Relaxed structures from a DFT study of C on Si's site near the interface of nitrided SiO2 on 4H-SiC(11-20)

They can include metastable forms and reference structures, such as a clean host or a free molecule. Learned potentials proposed many of the starting structures, and made any amorphous part.

A periodic cell (C69H4N12O60Si106, charge -1, net moment 1 μB), relaxed in r2SCAN:
251
Lattice="10.6618 0 0 0 10.0772 0 0.2082 1.0451 27.3764" pbc="T T T"
C 2.802 2.186 0.548
Si 2.604 0.23 0.599
Si 8.036 0.416 0.724
Si 0.979 2.808 0.652
Si 10.011 5.348 0.67
Si 6.237 7.841 0.718
C 6.319 9.71 0.698
Si 6.297 2.87 0.77
N 0.909 4.587 0.842
Si 4.623 5.311 0.767
N 0.994 10.018 0.762
N 7.882 2.168 0.908
N 6.243 4.625 0.89
N 4.662 7.061 0.889
C 0.971 7.432 0.914
N 10.233 7.064 0.956
Si 0.12 0.302 2.114
C 8.952 4.68 2.117
C 1.823 7.143 2.126
C 7.273 7.191 2.129
Si 3.627 7.785 2.147
Si 9.089 7.822 2.139
C 3.628 9.679 2.119
C 9 9.72 2.136
Si 5.38 0.276 2.187
C 0.032 2.186 2.187
C 5.377 2.159 2.235
Si 3.615 2.763 2.179
Si 8.932 2.801 2.186
C 3.616 4.655 2.207
Si 1.839 5.242 2.184
Si 7.2 5.306 2.181
Si 2.728 0.23 3.681
Si 8.095 0.254 3.707
C 2.711 2.135 3.71
Si 0.927 2.772 3.721
Si 6.292 2.78 3.749
C 0.957 4.657 3.749
C 6.305 4.679 3.747
Si 4.512 5.293 3.74
Si 9.846 5.299 3.707
C 4.516 7.193 3.724
C 9.854 7.199 3.745
Si 0.97 7.82 3.709
Si 6.321 7.814 3.699
C 0.953 9.701 3.719
C 6.306 9.703 3.715
C 8.075 2.159 3.751
Si 0.08 0.247 5.254
Si 5.41 0.25 5.251
C 0.066 2.141 5.281
C 5.396 2.147 5.279
Si 3.613 2.761 5.252
Si 8.957 2.77 5.276
C 3.623 4.654 5.277
C 8.957 4.663 5.263
Si 1.847 5.29 5.265
Si 7.182 5.295 5.272
C 1.861 7.185 5.255
C 7.185 7.19 5.26
Si 3.636 7.814 5.258
Si 8.964 7.815 5.264
C 3.63 9.702 5.252
C 8.961 9.7 5.266
C 2.732 2.144 6.811
C 8.062 2.147 6.823
Si 0.955 2.766 6.806
Si 6.284 2.77 6.808
C 0.959 4.657 6.814
C 6.29 4.66 6.818
Si 4.511 5.287 6.807
Si 9.846 5.29 6.8
C 4.517 7.184 6.811
C 9.85 7.184 6.809
Si 0.967 7.808 6.791
Si 6.293 7.81 6.793
C 0.962 9.695 6.815
C 6.292 9.698 6.802
Si 2.738 10.326 6.794
Si 8.071 10.33 6.799
C 5.394 2.145 8.348
Si 3.618 2.767 8.348
Si 1.843 5.286 8.344
Si 7.178 5.289 8.346
C 1.852 7.181 8.338
C 7.184 7.183 8.337
Si 3.628 7.807 8.344
Si 8.962 7.805 8.338
C 3.624 9.697 8.349
C 8.958 9.695 8.349
Si 5.402 10.328 8.333
C 0.066 2.141 8.355
Si 8.951 2.765 8.355
C 3.621 4.656 8.352
C 8.953 4.655 8.35
Si 0.074 10.323 8.353
C 2.725 2.141 9.905
C 8.056 2.141 9.904
Si 0.944 2.758 9.893
Si 6.278 2.768 9.88
C 0.951 4.649 9.89
C 6.285 4.657 9.891
Si 4.51 5.286 9.883
Si 9.836 5.28 9.887
C 4.521 7.184 9.893
C 9.851 7.176 9.881
Si 0.969 7.8 9.874
Si 6.299 7.806 9.87
C 0.96 9.69 9.915
C 6.291 9.694 9.872
Si 2.737 10.321 9.894
Si 8.07 10.323 9.885
C 10.715 2.132 11.437
C 5.394 2.151 11.419
Si 3.603 2.768 11.445
C 8.934 4.644 11.441
C 3.629 4.661 11.428
Si 1.842 5.271 11.419
Si 7.161 5.288 11.428
C 1.86 7.178 11.406
C 7.188 7.186 11.409
Si 3.642 7.802 11.434
Si 8.977 7.802 11.413
C 3.623 9.7 11.448
C 8.952 9.694 11.435
Si 5.411 10.326 11.401
Si 8.93 2.749 11.453
Si 10.73 10.311 11.465
C 6.304 9.694 12.946
C 2.676 2.145 13.033
C 8.029 2.127 13.037
Si 0.899 2.721 13.004
Si 6.258 2.771 12.976
C 0.938 4.626 12.973
C 6.273 4.661 13.014
Si 4.488 5.29 12.989
Si 9.85 5.284 12.952
C 4.563 7.173 13.008
C 9.897 7.172 12.952
Si 1.005 7.789 12.962
Si 6.329 7.798 12.966
Si 2.716 10.337 12.994
Si 8.083 10.299 13.002
C 0.961 9.678 13.075
N 2.02 7.105 14.233
N 10.585 2.003 14.325
N 5.231 2.14 14.261
N 3.498 4.626 14.309
N 7.33 7.137 14.272
N 9.02 9.579 14.347
Si 1.886 5.37 14.407
Si 8.945 7.816 14.43
Si 5.355 10.451 14.365
Si 9 2.764 14.532
Si 3.645 2.872 14.465
C 9.002 4.668 14.545
Si 7.242 5.378 14.466
Si 3.596 7.819 14.469
C 3.657 9.685 14.474
Si 10.611 10.326 14.566
H 3.147 10.041 15.379
O 6.343 10.086 15.582
O 0.922 5.154 15.73
O 9.65 7.11 15.744
H 8.42 2.269 15.801
O 6.456 4.931 15.813
Si 9.979 5.498 15.917
O 4.182 7.314 15.901
O 3.121 2.522 15.991
O 0.449 9.891 16.091
O 4.134 4.662 17.132
Si 5.719 5.031 17.231
Si 6.382 9.996 17.164
Si 3.308 3.302 17.419
O 9.524 5.056 17.409
Si 4.617 7.581 17.432
O 5.122 9.103 17.634
O 7.762 9.325 17.601
Si 0.527 9.96 17.73
O 6.395 1.4 17.756
O 5.814 6.545 17.778
O 0.377 1.432 18.134
O 1.887 3.55 18.122
O 6.38 3.975 18.255
O 1.944 9.427 18.309
O 3.39 7.314 18.447
O 4.196 2.47 18.5
O 10.066 9.135 18.577
Si 5.803 2.535 18.712
Si 0.913 2.64 19.048
Si 9.834 5.009 18.996
Si 8.513 9.27 19.025
O 0.399 6.02 19.331
O 10.277 3.519 19.44
Si 2.727 8.468 19.367
O 7.875 8.007 19.797
O 8.576 5.479 19.916
O 8.248 10.573 19.964
O 3.947 9.217 20.108
O 6.261 2.276 20.219
O 1.722 2.118 20.341
O 1.76 7.861 20.515
Si 0.626 6.748 20.767
Si 8.393 6.851 20.79
Si 7.171 1.174 20.983
O 9.867 7.372 21.251
Si 4.545 9.75 21.512
O 6.14 10.088 21.479
O 3.788 1.071 21.749
Si 2.349 1.786 21.788
O 0.998 5.661 21.912
O 7.4 6.653 22.04
O 7.984 1.975 22.131
O 2.63 3.128 22.648
O 9.61 4.107 22.631
O 4.208 8.638 22.635
O 1.299 10.898 22.561
O 6.923 4.256 22.918
Si 8.237 3.302 23.042
Si 10.794 5.105 23.177
Si 6.766 5.83 23.31
O 5.229 6.337 23.583
O 10.152 6.328 23.978
Si 4.801 7.892 23.951
Si 2.314 3.358 24.224
O 1.133 4.448 24.247
O 6.246 8.554 24.174
Si 1.01 10.798 24.161
O 10.085 10.869 24.345
O 8.462 2.842 24.581
O 7.648 5.996 24.667
O 1.659 9.48 24.789
O 1.732 1.994 24.855
O 8.844 8.267 24.937
O 7.533 10.536 24.945
O 3.595 3.798 25.083
Si 9.066 6.672 25.107
Si 8.837 1.382 25.166
O 3.809 8.157 25.212
Si 7.406 8.956 25.19
Si 2.69 9.099 25.989
Si 4.075 4.043 26.616
O 9.518 6.17 26.576
O 9.126 1.321 26.737
O 7.008 8.421 26.651
O 3.374 10.418 26.678
O 5.635 3.515 26.802
H 0.429 3.573 26.796
O 4.169 5.676 26.811
O 1.809 8.237 27.069
H 5.982 11.093 27.184

A periodic cell (C69H4N12O60Si106, charge -1, net moment 1 μB), relaxed in r2SCAN:
251
Lattice="10.6618 0 0 0 10.0772 0 0.2082 1.0451 27.3764" pbc="T T T"
C 2.676 2.065 0.555
Si 0.929 2.863 0.632
Si 2.559 10.093 0.599
Si 8 0.414 0.733
Si 4.56 5.289 0.745
Si 10.069 5.501 0.665
Si 6.2 7.822 0.688
C 6.288 9.698 0.694
Si 6.248 2.858 0.774
N 7.838 2.166 0.908
N 0.882 4.609 0.859
N 6.197 4.609 0.882
N 4.644 7.034 0.904
N 10.191 7.247 1.013
N 0.943 9.394 0.976
C 0.777 7.957 1.296
C 0.024 2.11 2.128
C 8.953 4.716 2.093
C 7.216 7.187 2.132
C 3.594 9.65 2.137
Si 0.04 0.206 2.206
Si 5.344 0.268 2.185
C 5.32 2.155 2.239
Si 3.545 2.738 2.181
Si 8.91 2.81 2.155
C 3.559 4.657 2.203
Si 1.802 5.314 2.155
Si 7.169 5.3 2.165
C 1.78 7.23 2.181
Si 3.602 7.756 2.155
Si 9 7.834 2.207
C 8.922 9.722 2.184
Si 2.695 0.222 3.709
Si 8.038 0.272 3.737
C 2.675 2.124 3.725
C 8.046 2.177 3.743
Si 0.901 2.765 3.707
Si 6.251 2.784 3.748
C 0.925 4.666 3.732
C 6.272 4.677 3.741
Si 4.476 5.282 3.737
Si 9.809 5.304 3.715
C 4.475 7.179 3.74
Si 6.272 7.807 3.704
C 6.257 9.703 3.725
C 9.81 7.201 3.785
Si 0.928 7.82 3.77
C 0.915 9.704 3.783
Si 5.371 0.248 5.264
Si 10.699 0.258 5.296
C 5.364 2.146 5.284
C 10.692 2.152 5.276
Si 3.581 2.76 5.263
Si 8.919 2.78 5.281
C 3.589 4.649 5.281
C 8.922 4.665 5.271
Si 1.809 5.284 5.271
Si 7.146 5.296 5.272
C 1.824 7.178 5.303
C 7.145 7.191 5.267
Si 3.598 7.803 5.275
Si 8.923 7.816 5.291
C 3.594 9.694 5.268
C 8.918 9.708 5.287
C 2.699 2.143 6.819
C 8.029 2.15 6.83
Si 0.922 2.77 6.811
Si 6.252 2.772 6.815
C 0.925 4.657 6.822
C 6.257 4.661 6.82
Si 4.479 5.286 6.812
Si 9.812 5.292 6.808
C 4.485 7.182 6.823
C 9.814 7.187 6.83
Si 0.931 7.806 6.823
Si 6.258 7.81 6.803
C 0.927 9.697 6.84
C 6.257 9.698 6.813
Si 2.703 10.325 6.81
Si 8.033 10.333 6.818
Si 7.148 5.291 8.349
C 7.153 7.185 8.344
Si 5.37 10.329 8.344
C 5.364 2.147 8.355
C 10.697 2.143 8.361
Si 3.588 2.768 8.357
Si 8.92 2.768 8.363
C 3.591 4.657 8.358
C 8.923 4.657 8.357
Si 1.814 5.287 8.352
C 1.822 7.182 8.36
Si 3.598 7.807 8.356
Si 8.93 7.807 8.355
C 3.593 9.697 8.361
C 8.926 9.697 8.363
Si 10.704 10.326 8.373
C 2.698 2.143 9.913
C 8.029 2.144 9.911
Si 0.918 2.761 9.899
Si 6.251 2.771 9.886
C 0.925 4.651 9.896
C 6.259 4.66 9.894
Si 4.484 5.288 9.889
Si 9.81 5.282 9.894
C 4.496 7.185 9.9
C 9.825 7.178 9.892
Si 0.942 7.802 9.89
Si 6.272 7.808 9.878
C 0.933 9.692 9.927
C 6.264 9.697 9.88
Si 2.709 10.323 9.906
Si 8.042 10.326 9.898
C 10.692 2.135 11.443
C 5.369 2.154 11.423
C 8.912 4.647 11.445
C 3.607 4.663 11.433
Si 1.821 5.273 11.423
Si 7.139 5.292 11.429
C 1.837 7.18 11.416
C 7.166 7.189 11.413
Si 3.619 7.805 11.442
Si 8.953 7.805 11.423
C 8.929 9.698 11.444
Si 5.387 10.329 11.41
Si 3.58 2.771 11.453
Si 8.907 2.752 11.459
C 3.599 9.702 11.456
Si 10.707 10.315 11.474
C 2.656 2.149 13.043
C 8.008 2.13 13.042
Si 0.88 2.726 13.009
Si 6.239 2.775 12.977
C 0.921 4.63 12.975
C 6.256 4.665 13.01
Si 4.471 5.293 12.991
Si 9.834 5.288 12.955
C 4.543 7.176 13.009
C 9.878 7.175 12.958
Si 0.986 7.793 12.971
Si 6.309 7.802 12.97
C 6.283 9.697 12.951
Si 2.698 10.341 13.005
Si 8.061 10.302 13.009
C 0.942 9.681 13.077
N 2.005 7.11 14.239
N 10.565 2.007 14.326
N 5.215 2.147 14.259
N 3.484 4.63 14.313
N 7.313 7.141 14.274
N 9.002 9.581 14.35
Si 1.875 5.374 14.407
Si 8.928 7.818 14.437
Si 5.343 10.46 14.372
Si 8.981 2.768 14.536
Si 3.633 2.877 14.474
C 8.989 4.671 14.546
Si 7.231 5.381 14.457
Si 3.583 7.823 14.473
C 3.645 9.689 14.484
Si 10.592 10.33 14.56
H 3.134 10.041 15.391
O 6.356 10.125 15.577
O 0.915 5.154 15.728
O 9.634 7.108 15.748
H 8.403 2.276 15.806
O 6.442 4.921 15.792
Si 9.975 5.498 15.918
O 4.186 7.31 15.893
O 3.139 2.525 16.007
O 0.447 9.888 16.07
O 4.151 4.673 17.143
Si 5.736 5.04 17.222
Si 6.409 10.008 17.159
Si 3.341 3.304 17.435
O 9.556 5.046 17.414
Si 4.646 7.587 17.415
O 5.146 9.111 17.602
O 7.783 9.319 17.589
Si 0.543 9.955 17.704
O 6.435 1.401 17.776
O 5.85 6.558 17.75
O 0.398 1.427 18.112
O 1.92 3.54 18.136
O 6.422 3.991 18.231
O 1.968 9.415 18.246
O 3.436 7.32 18.447
O 4.247 2.485 18.512
O 10.094 9.121 18.552
Si 5.856 2.558 18.714
Si 0.945 2.616 19.046
Si 9.898 5.001 18.996
Si 8.546 9.272 19.009
O 0.474 6 19.328
Si 2.763 8.497 19.329
O 10.32 3.506 19.447
O 7.919 8.017 19.803
O 8.64 5.487 19.898
O 8.308 10.594 19.927
O 3.965 9.318 20.018
O 6.356 2.343 20.215
O 1.763 2.058 20.317
O 1.818 7.885 20.49
Si 0.702 6.755 20.753
Si 8.47 6.855 20.774
Si 7.249 1.208 20.956
O 9.943 7.386 21.219
Si 4.601 9.76 21.439
O 6.184 10.141 21.403
O 3.792 1.023 21.807
Si 2.349 1.737 21.786
O 1.079 5.687 21.915
O 7.513 6.615 22.033
O 8.088 1.962 22.118
O 4.371 8.534 22.453
O 1.258 10.883 22.536
O 2.612 3.088 22.637
O 9.702 4.123 22.63
O 7.035 4.219 22.944
Si 8.356 3.278 23.045
Si 0.214 5.133 23.182
Si 6.89 5.798 23.306
O 5.358 6.303 23.544
Si 4.989 7.889 23.807
O 10.241 6.368 23.976
O 6.457 8.538 23.985
Si 1.053 10.71 24.148
Si 2.308 3.303 24.217
O 1.189 4.455 24.262
O 10.134 10.737 24.424
O 8.611 2.802 24.575
O 7.762 5.994 24.665
O 1.806 9.418 24.669
O 1.691 1.956 24.849
O 8.911 8.306 24.99
O 7.561 10.554 25.009
O 3.606 3.685 25.08
Si 9.156 6.717 25.104
O 4.091 8.265 25.063
Si 8.91 1.342 25.202
Si 7.447 8.959 25.163
Si 2.793 8.895 25.89
Si 4.024 3.933 26.621
O 9.577 6.265 26.595
O 6.931 8.42 26.594
O 3.314 10.332 26.66
O 9.168 1.328 26.793
O 5.587 3.431 26.833
H 0.371 3.614 26.782
O 4.114 5.555 26.84
O 2.132 7.878 26.842
H 5.957 11.088 27.179

A periodic cell (C69H4N12O60Si106, charge +1, net moment 1 μB), relaxed in r2SCAN:
251
Lattice="10.6618 0 0 0 10.0772 0 0.2082 1.0451 27.3764" pbc="T T T"
C 2.713 2.085 0.545
C 0.614 8.112 0.466
Si 2.625 0.111 0.587
Si 0.964 2.884 0.611
Si 10.069 5.473 0.632
Si 8.013 0.416 0.707
Si 6.239 7.816 0.708
C 6.306 9.691 0.688
Si 6.278 2.855 0.757
N 0.939 4.662 0.82
Si 4.614 5.268 0.763
N 0.915 9.405 0.833
N 7.87 2.166 0.878
N 6.242 4.606 0.873
N 4.661 7.028 0.883
N 10.221 7.342 0.9
C 0.066 2.106 2.094
Si 8.941 2.8 2.134
C 9.002 4.725 2.066
C 7.263 7.184 2.133
C 3.604 9.641 2.103
Si 0.042 0.211 2.189
Si 5.38 0.265 2.182
C 5.365 2.14 2.223
Si 3.6 2.72 2.192
C 3.622 4.611 2.206
Si 1.866 5.231 2.214
Si 7.206 5.295 2.167
Si 3.697 7.741 2.195
Si 9.023 7.865 2.207
C 8.944 9.731 2.157
C 2.007 7.058 2.408
Si 2.729 0.212 3.707
Si 8.065 0.276 3.735
C 2.712 2.106 3.714
C 8.088 2.178 3.719
Si 0.937 2.733 3.716
Si 6.29 2.775 3.746
C 0.953 4.619 3.737
C 6.323 4.666 3.731
Si 9.852 5.285 3.713
C 9.86 7.189 3.734
Si 6.337 7.805 3.73
C 0.949 9.681 3.717
C 6.289 9.697 3.712
Si 4.528 5.264 3.75
C 4.562 7.17 3.756
Si 0.978 7.792 3.768
C 3.625 9.68 5.248
Si 0.067 0.24 5.281
Si 5.404 0.241 5.266
C 0.064 2.128 5.26
C 5.402 2.137 5.269
Si 3.619 2.748 5.269
Si 8.956 2.769 5.278
C 3.628 4.638 5.273
C 8.963 4.657 5.253
Si 1.848 5.263 5.28
Si 7.187 5.284 5.28
C 1.863 7.164 5.294
C 7.198 7.18 5.267
Si 3.644 7.79 5.286
Si 8.966 7.804 5.284
C 8.952 9.694 5.26
C 2.733 2.131 6.807
C 8.065 2.14 6.81
Si 0.957 2.754 6.812
Si 6.286 2.762 6.816
C 0.96 4.642 6.812
C 6.293 4.651 6.811
Si 4.515 5.275 6.821
Si 9.849 5.281 6.811
C 4.522 7.171 6.819
C 9.853 7.176 6.81
Si 0.966 7.795 6.828
Si 6.296 7.8 6.812
C 0.959 9.684 6.812
C 6.289 9.688 6.8
Si 2.736 10.314 6.809
Si 8.066 10.323 6.815
C 0.066 2.132 8.347
C 5.396 2.137 8.343
C 8.954 4.647 8.345
C 7.185 7.175 8.339
C 3.622 9.687 8.347
C 8.956 9.687 8.347
Si 5.4 10.32 8.346
Si 3.619 2.757 8.361
Si 8.951 2.758 8.361
C 3.622 4.646 8.351
Si 1.845 5.275 8.358
Si 7.179 5.281 8.356
C 1.854 7.17 8.351
Si 3.629 7.797 8.363
Si 8.96 7.797 8.353
Si 0.071 10.316 8.368
C 2.725 2.133 9.902
C 8.057 2.135 9.898
Si 0.945 2.751 9.9
Si 6.279 2.762 9.887
C 0.951 4.641 9.889
C 6.286 4.651 9.889
Si 4.511 5.279 9.894
Si 9.836 5.273 9.896
C 4.522 7.176 9.896
C 9.851 7.169 9.881
Si 0.967 7.793 9.892
Si 6.299 7.8 9.883
C 0.959 9.682 9.913
C 6.29 9.688 9.872
Si 2.735 10.314 9.905
Si 8.068 10.318 9.896
C 5.394 2.146 11.415
C 10.716 2.126 11.434
C 8.934 4.639 11.438
C 3.629 4.654 11.428
Si 1.843 5.265 11.428
Si 7.161 5.284 11.437
C 1.859 7.172 11.41
C 7.188 7.18 11.41
Si 3.641 7.797 11.447
Si 8.975 7.797 11.423
C 3.622 9.694 11.448
C 8.951 9.689 11.434
Si 5.41 10.322 11.411
Si 8.931 2.744 11.459
Si 3.604 2.763 11.453
Si 10.729 10.306 11.474
C 6.303 9.69 12.948
C 2.676 2.142 13.031
C 8.03 2.124 13.034
Si 0.9 2.718 13.009
Si 6.26 2.768 12.979
C 0.938 4.622 12.973
C 6.273 4.658 13.014
Si 4.489 5.287 12.996
Si 9.851 5.28 12.957
C 4.561 7.17 13.009
C 9.896 7.168 12.952
Si 1.003 7.786 12.971
Si 6.327 7.795 12.974
Si 2.715 10.334 13.002
Si 8.08 10.297 13.008
C 0.96 9.674 13.074
N 2.02 7.102 14.235
N 10.584 2 14.321
N 5.231 2.138 14.254
N 3.497 4.623 14.307
N 7.33 7.134 14.271
N 9.018 9.577 14.344
Si 1.885 5.367 14.413
Si 8.942 7.815 14.434
Si 5.355 10.451 14.372
Si 9 2.762 14.536
Si 3.649 2.87 14.468
C 9.002 4.666 14.543
Si 7.243 5.375 14.471
Si 3.596 7.818 14.477
C 3.657 9.683 14.477
Si 10.608 10.324 14.569
H 3.146 10.04 15.382
O 6.348 10.1 15.588
O 0.917 5.151 15.729
O 9.65 7.11 15.744
H 8.416 2.263 15.8
O 6.464 4.928 15.818
Si 9.977 5.499 15.918
O 4.188 7.312 15.902
O 3.134 2.518 15.991
O 0.443 9.884 16.088
O 4.143 4.672 17.122
Si 5.726 5.039 17.236
Si 6.378 10.009 17.172
Si 3.312 3.317 17.411
O 9.51 5.06 17.407
Si 4.622 7.586 17.433
O 5.12 9.11 17.633
O 7.761 9.344 17.61
Si 0.518 9.972 17.725
O 6.383 1.408 17.776
O 5.82 6.553 17.782
O 0.361 1.45 18.106
O 1.875 3.579 18.078
O 6.381 3.986 18.269
O 1.94 9.451 18.305
O 3.391 7.328 18.448
O 4.185 2.494 18.513
O 10.065 9.156 18.594
Si 5.793 2.551 18.724
Si 0.907 2.666 18.999
Si 9.827 5.021 18.991
Si 8.509 9.289 19.032
O 0.388 6.043 19.317
O 10.283 3.537 19.44
Si 2.724 8.488 19.351
O 7.871 8.025 19.809
O 8.576 5.486 19.927
O 8.234 10.583 19.987
O 3.941 9.247 20.102
O 6.245 2.291 20.24
O 1.757 2.147 20.273
O 1.762 7.885 20.511
Si 0.628 6.771 20.744
Si 8.398 6.865 20.785
Si 7.157 1.188 20.994
O 9.871 7.38 21.261
Si 4.527 9.763 21.507
O 6.118 10.114 21.516
Si 2.325 1.816 21.727
O 3.734 1.054 21.805
O 1.01 5.679 21.894
O 7.414 6.667 22.055
O 7.978 1.978 22.16
O 1.189 0.906 22.466
O 2.595 3.147 22.619
O 4.188 8.628 22.624
O 9.618 4.126 22.66
O 6.935 4.261 22.959
Si 8.25 3.307 23.051
Si 10.807 5.141 23.154
Si 6.789 5.837 23.311
O 5.25 6.339 23.606
Si 4.793 7.883 23.916
O 10.18 6.378 23.964
Si 0.941 10.841 24.047
Si 2.276 3.366 24.183
O 6.188 8.608 24.215
O 1.147 4.504 24.251
O 10.038 10.815 24.353
O 8.489 2.853 24.604
O 1.675 9.525 24.626
O 7.668 6.031 24.679
O 1.636 2.013 24.815
O 8.825 8.333 24.884
O 7.489 10.575 25.036
O 3.567 3.727 25.078
Si 9.078 6.744 25.054
Si 8.825 1.388 25.178
O 3.766 8.122 25.196
Si 7.381 8.983 25.193
Si 2.682 9.156 25.813
Si 4.044 3.966 26.595
O 9.584 6.35 26.555
O 3.328 10.442 26.597
O 7.042 8.399 26.659
O 9.174 1.309 26.761
O 5.6 3.461 26.811
H 0.413 3.655 26.753
O 4.117 5.593 26.843
O 1.626 8.522 26.984
H 5.976 11.075 27.169
